Relaxed structures: Fm-3m MgO(100) on P-3m1 Hf2N2S(0001)

6 cells of MgO(100) on 5 of Hf2N2S(0001), with [01-1] along [1-100]; the film is strained by +4.5% and +0.6% in the plane and −1.2% along its normal. The learned potential PET-MAD placed the film on the substrate, for up to three pairs of terminations. DFT then relaxed up to 6 Å on each side of the interface, with the rest of the substrate held and the rest of the film rigid, and the same atoms of each slab alone.

The interface (40 Hf, 54 Mg, 40 N, 54 O and 20 S atoms), relaxed in r2SCAN+rVV10:
208
Lattice="0 6.1848 0 -8.927 -3.0924 0 0 0 56" pbc="T T F"
N -5.357 -1.029 6.603
N -7.142 2.063 6.603
N -3.571 2.063 6.603
N -0.001 2.063 6.603
N -1.786 5.155 6.603
Hf -7.142 -2.061 7.136
Hf -5.357 1.032 7.136
Hf -1.786 1.032 7.136
Hf -3.571 4.124 7.136
Hf -0.001 4.124 7.136
S -8.926 -3.09 9.031
S -7.14 0.003 9.031
S -3.57 0.003 9.031
S -5.355 3.095 9.031
S -1.784 3.095 9.031
Hf -5.357 -1.031 10.916
Hf -7.143 2.062 10.916
Hf -3.572 2.062 10.916
Hf -0.001 2.062 10.916
Hf -1.787 5.154 10.916
N -7.142 -2.062 11.366
N -5.356 1.031 11.366
N -1.785 1.031 11.366
N -3.571 4.123 11.366
N 0 4.123 11.366
N -5.356 -1.031 13.086
N -7.142 2.062 13.086
N -3.571 2.062 13.086
N 0 2.062 13.086
N -1.785 5.154 13.086
Hf -7.142 -2.062 13.53
Hf -5.356 1.031 13.53
Hf -1.785 1.031 13.53
Hf -3.571 4.123 13.53
Hf 0 4.123 13.53
S -7.142 0 15.422
S -3.571 0 15.422
S 0 0 15.422
S -5.356 3.092 15.422
S -1.785 3.092 15.422
Hf -5.356 -1.031 17.314
Hf -7.142 2.062 17.314
Hf -3.571 2.062 17.314
Hf 0 2.062 17.314
Hf -1.785 5.154 17.314
N -7.142 -2.062 17.759
N -5.356 1.031 17.759
N -1.785 1.031 17.759
N -3.571 4.123 17.759
N 0 4.123 17.759
N -5.356 -1.031 19.479
N -7.142 2.062 19.479
N -3.571 2.062 19.479
N 0 2.062 19.479
N -1.785 5.154 19.479
Hf -7.142 -2.062 19.924
Hf -5.356 1.031 19.924
Hf -1.785 1.031 19.924
Hf -3.571 4.123 19.924
Hf 0 4.123 19.924
S -7.142 0 21.816
S -3.571 0 21.816
S 0 0 21.816
S -5.356 3.092 21.816
S -1.785 3.092 21.816
Hf -5.356 -1.031 23.708
Hf -7.142 2.062 23.708
Hf -3.571 2.062 23.708
Hf 0 2.062 23.708
Hf -1.785 5.154 23.708
N -7.142 -2.062 24.153
N -5.356 1.031 24.153
N -1.785 1.031 24.153
N -3.571 4.123 24.153
N 0 4.123 24.153
N -8.924 -1.032 25.867
N -5.352 -1.026 25.874
N -7.144 2.062 25.867
N -3.571 2.052 25.875
N -1.789 5.159 25.875
Hf -7.139 -2.06 26.313
Hf -5.359 1.035 26.318
Hf -1.782 1.034 26.318
Hf -3.57 4.122 26.315
Hf -0.001 4.124 26.313
S -8.922 -3.086 28.216
S -7.149 0.009 28.212
S -5.365 3.08 28.175
S -1.776 3.08 28.174
S -3.571 -0.064 28.284
Hf -3.569 2.106 29.904
Hf -8.887 -0.984 30.013
Hf -7.177 2.109 30.018
Hf -5.313 -0.973 30.377
Hf -1.818 5.211 30.372
N -7.087 -2.074 30.614
N -5.406 1.132 30.589
N -1.737 1.133 30.589
N -3.563 4.029 30.638
N -0.048 4.107 30.615
O -5.103 -0.787 32.588
O -2.012 5.401 32.592
Mg -3.554 3.811 32.8
Mg -6.635 3.865 32.823
Mg -0.478 3.865 32.821
O -8.079 -0.767 32.893
Mg -6.463 0.865 32.859
Mg -3.548 0.899 32.892
Mg -0.643 0.866 32.863
O -7.957 2.324 32.887
O -5.012 2.365 32.993
O -2.09 2.369 32.996
Mg -5.05 -0.766 34.949
Mg -8.019 -0.746 34.93
O -3.553 0.73 34.918
O -6.506 0.766 34.934
O -0.6 0.765 34.936
Mg -8.015 2.345 34.93
O -6.529 3.919 34.943
O -0.577 3.921 34.945
O -3.554 3.952 34.931
Mg -2.057 5.418 34.948
Mg -5.048 2.373 34.958
Mg -2.058 2.374 34.96
O -8.027 -0.748 37.008
O -5.044 -0.748 37.021
Mg -6.527 0.794 37.006
Mg -3.553 0.788 37.006
Mg -0.579 0.793 37.006
O -8.006 2.345 37.008
O -5.033 2.346 37.004
O -2.074 2.346 37.005
Mg -6.536 3.897 37.011
Mg -3.554 3.903 37.015
Mg -0.57 3.898 37.012
O -2.063 5.437 37.021
Mg -8.017 -0.747 39.08
Mg -5.041 -0.747 39.08
O -6.529 0.799 39.08
O -3.553 0.799 39.08
O -0.577 0.799 39.08
Mg -8.017 2.345 39.08
Mg -5.041 2.345 39.08
Mg -2.065 2.345 39.08
O -6.529 3.891 39.08
O -3.553 3.891 39.08
O -0.577 3.891 39.08
Mg -2.065 5.438 39.08
O -8.017 -0.747 41.148
O -5.041 -0.747 41.148
Mg -6.529 0.799 41.148
Mg -3.553 0.799 41.148
Mg -0.577 0.799 41.148
O -8.017 2.345 41.148
O -5.041 2.345 41.148
O -2.065 2.345 41.148
Mg -6.529 3.891 41.148
Mg -3.553 3.891 41.148
Mg -0.577 3.891 41.148
O -2.065 5.438 41.148
Mg -8.017 -0.747 43.216
Mg -5.041 -0.747 43.216
O -6.529 0.799 43.216
O -3.553 0.799 43.216
O -0.577 0.799 43.216
Mg -8.017 2.345 43.216
Mg -5.041 2.345 43.216
Mg -2.065 2.345 43.216
O -6.529 3.891 43.216
O -3.553 3.891 43.216
O -0.577 3.891 43.216
Mg -2.065 5.438 43.216
O -8.019 -0.748 45.272
O -5.043 -0.748 45.272
Mg -6.532 0.799 45.287
Mg -3.556 0.799 45.287
Mg -0.581 0.799 45.287
O -8.019 2.344 45.272
O -5.043 2.344 45.272
O -2.067 2.344 45.272
Mg -6.532 3.891 45.287
Mg -3.556 3.891 45.287
Mg -0.581 3.891 45.287
O -2.067 5.437 45.272
O -6.532 0.798 47.338
O -3.556 0.798 47.338
O -0.581 0.798 47.338
O -6.532 3.89 47.338
O -3.556 3.89 47.338
O -0.581 3.89 47.338
Mg -8.018 -0.747 47.356
Mg -5.042 -0.746 47.356
Mg -8.018 2.346 47.356
Mg -5.042 2.346 47.356
Mg -2.067 2.346 47.356
Mg -2.067 5.438 47.356
O -8.019 -0.748 49.438
O -5.043 -0.748 49.438
Mg -6.531 0.799 49.415
Mg -3.555 0.799 49.415
Mg -0.58 0.799 49.415
O -8.019 2.345 49.438
O -5.043 2.345 49.438
O -2.067 2.345 49.438
Mg -6.531 3.891 49.415
Mg -3.555 3.891 49.415
Mg -0.58 3.891 49.415
O -2.067 5.437 49.438

The strained slab of Fm-3m MgO(100) alone (54 Mg and 54 O atoms), relaxed in r2SCAN+rVV10:
108
Lattice="0 6.1848 0 -8.927 -3.0924 0 0 0 30.24" pbc="T T F"
O -8.013 -0.744 6.816
O -5.038 -0.744 6.816
O -8.013 2.348 6.816
O -5.038 2.348 6.816
O -2.062 2.348 6.816
O -2.062 5.441 6.816
Mg -6.526 0.802 6.86
Mg -3.55 0.802 6.86
Mg -0.574 0.802 6.86
Mg -6.526 3.894 6.86
Mg -3.55 3.894 6.86
Mg -0.574 3.894 6.86
Mg -8.013 -0.744 8.907
Mg -5.038 -0.744 8.907
O -6.525 0.802 8.915
O -3.55 0.802 8.915
O -0.574 0.802 8.915
Mg -8.013 2.348 8.907
Mg -5.038 2.348 8.907
Mg -2.062 2.348 8.907
O -6.525 3.894 8.915
O -3.55 3.894 8.915
O -0.574 3.894 8.915
Mg -2.062 5.441 8.907
O -8.013 -0.744 10.981
O -5.037 -0.744 10.981
Mg -6.525 0.802 10.983
Mg -3.55 0.802 10.983
Mg -0.574 0.802 10.983
O -8.013 2.348 10.981
O -5.037 2.348 10.981
O -2.062 2.348 10.981
Mg -6.525 3.894 10.983
Mg -3.55 3.894 10.983
Mg -0.574 3.894 10.983
O -2.062 5.44 10.981
Mg -8.013 -0.744 13.052
Mg -5.037 -0.744 13.052
O -6.525 0.802 13.052
O -3.55 0.802 13.052
O -0.574 0.802 13.052
Mg -8.013 2.348 13.052
Mg -5.037 2.348 13.052
Mg -2.062 2.348 13.052
O -6.525 3.894 13.052
O -3.55 3.894 13.052
O -0.574 3.894 13.052
Mg -2.062 5.441 13.052
O -8.013 -0.744 15.12
O -5.037 -0.744 15.12
Mg -6.525 0.802 15.12
Mg -3.55 0.802 15.12
Mg -0.574 0.802 15.12
O -8.013 2.348 15.12
O -5.037 2.348 15.12
O -2.062 2.348 15.12
Mg -6.525 3.894 15.12
Mg -3.55 3.894 15.12
Mg -0.574 3.894 15.12
O -2.062 5.441 15.12
Mg -8.013 -0.744 17.188
Mg -5.037 -0.744 17.188
O -6.525 0.802 17.188
O -3.55 0.802 17.188
O -0.574 0.802 17.188
Mg -8.013 2.348 17.188
Mg -5.037 2.348 17.188
Mg -2.062 2.348 17.188
O -6.525 3.894 17.188
O -3.55 3.894 17.188
O -0.574 3.894 17.188
Mg -2.062 5.441 17.188
O -8.015 -0.745 19.244
O -5.039 -0.745 19.244
O -8.015 2.347 19.244
O -5.039 2.347 19.244
O -2.064 2.347 19.244
O -2.064 5.44 19.244
Mg -6.528 0.802 19.259
Mg -3.553 0.802 19.259
Mg -0.577 0.802 19.259
Mg -6.528 3.894 19.259
Mg -3.553 3.894 19.259
Mg -0.577 3.894 19.259
Mg -8.014 -0.744 21.328
Mg -5.039 -0.744 21.328
O -6.528 0.801 21.31
O -3.553 0.801 21.31
O -0.577 0.801 21.31
Mg -8.014 2.349 21.328
Mg -5.039 2.349 21.328
Mg -2.063 2.349 21.328
O -6.528 3.893 21.31
O -3.553 3.893 21.31
O -0.577 3.893 21.31
Mg -2.063 5.441 21.328
O -8.015 -0.745 23.41
O -5.039 -0.745 23.41
Mg -6.528 0.802 23.387
Mg -3.552 0.802 23.387
Mg -0.576 0.802 23.387
O -8.015 2.348 23.41
O -5.039 2.348 23.41
O -2.064 2.348 23.41
Mg -6.528 3.894 23.387
Mg -3.552 3.894 23.387
Mg -0.576 3.894 23.387
O -2.064 5.44 23.41
